Relaxed structures from a DFT study of gaseous MoF2; name: molybdenum difluoride

They can include metastable forms and fragments. An ion may have rearranged or come apart. Learned potentials proposed many of the starting structures.

The neutral form of MoF2 (2 F and 1 Mo atoms, quintet), relaxed in ωB97X-D3(BJ):
3
pbc="F F F"
Mo 0.206 0.411 0.172
F -1.554 0.16 0.779
F 1.348 -0.571 -0.951

The cation of MoF2 (2 F and 1 Mo atoms, charge +1, quartet), relaxed in ωB97X-D3(BJ):
3
pbc="F F F"
Mo 0.231 0.432 0.205
F -1.476 0.128 0.705
F 1.245 -0.559 -0.91

The anion of MoF2 (2 F and 1 Mo atoms, charge -1, sextet), relaxed in ωB97X-D3(BJ):
3
pbc="F F F"
Mo 0 0 0
F -1.725 0.416 1.032
F 1.725 -0.416 -1.032
